Relaxed crystal structures

LiNiZnSb (F-43m), relaxed in r2SCAN:
{"group": "F-43m", "cell": {"a": 6.155}, "sites": [["Sb", "4a", 0, 0, 0], ["Zn", "4b", 0.5, 0.5, 0.5], ["Ni", "4c", 0.25, 0.25, 0.25], ["Li", "4d", 0.75, 0.75, 0.75]]}

Li4Ni3Zn3 (R3m), relaxed in r2SCAN:
{"group": "R3m", "cell": {"a": 4.083, "c": 25.143}, "sites": [["Li", "3a", 0, 0, 0], ["Zn", "3a", 0, 0, 0.1008], ["Ni", "3a", 0, 0, 0.2038], ["Zn", "3a", 0, 0, 0.2992], ["Ni", "3a", 0, 0, 0.3988], ["Li", "3a", 0, 0, 0.4994], ["Ni", "3a", 0, 0, 0.5948], ["Li", "3a", 0, 0, 0.6981], ["Li", "3a", 0, 0, 0.7997], ["Zn", "3a", 0, 0, 0.899]]}

Li3Ni2Cu3 (P-62m), relaxed in r2SCAN:
{"group": "P-62m", "cell": {"a": 6.843, "c": 2.468}, "sites": [["Ni", "2c", "1/3", "2/3", 0], ["Li", "3f", 0.2585, 0, 0], ["Cu", "3g", 0.601, 0, 0.5]]}

Li4Ni3Zn3 (P4/mmm), relaxed in r2SCAN:
{"group": "P4/mmm", "cell": {"a": 2.791, "c": 17.087}, "sites": [["Ni", "1a", 0, 0, 0], ["Zn", "2h", 0.5, 0.5, 0.0876], ["Li", "2g", 0, 0, 0.194], ["Li", "2h", 0.5, 0.5, 0.3255], ["Ni", "2g", 0, 0, 0.4158], ["Zn", "1d", 0.5, 0.5, 0.5]]}

Li4Ni3Zn3 (R-3m), relaxed in r2SCAN:
{"group": "R-3m", "cell": {"a": 4.089, "c": 25.229}, "sites": [["Zn", "3a", 0, 0, 0], ["Ni", "6c", 0, 0, 0.101], ["Zn", "6c", 0, 0, 0.1978], ["Li", "6c", 0, 0, 0.294], ["Li", "6c", 0, 0, 0.4042], ["Ni", "3b", 0, 0, 0.5]]}

Li4Ni3Zn3 (R3m), relaxed in r2SCAN:
{"group": "R3m", "cell": {"a": 4.097, "c": 24.868}, "sites": [["Li", "3a", 0, 0, 0], ["Zn", "3a", 0, 0, 0.1008], ["Ni", "3a", 0, 0, 0.2013], ["Zn", "3a", 0, 0, 0.298], ["Ni", "3a", 0, 0, 0.401], ["Zn", "3a", 0, 0, 0.5001], ["Ni", "3a", 0, 0, 0.5951], ["Li", "3a", 0, 0, 0.6975], ["Li", "3a", 0, 0, 0.7996], ["Li", "3a", 0, 0, 0.9]]}
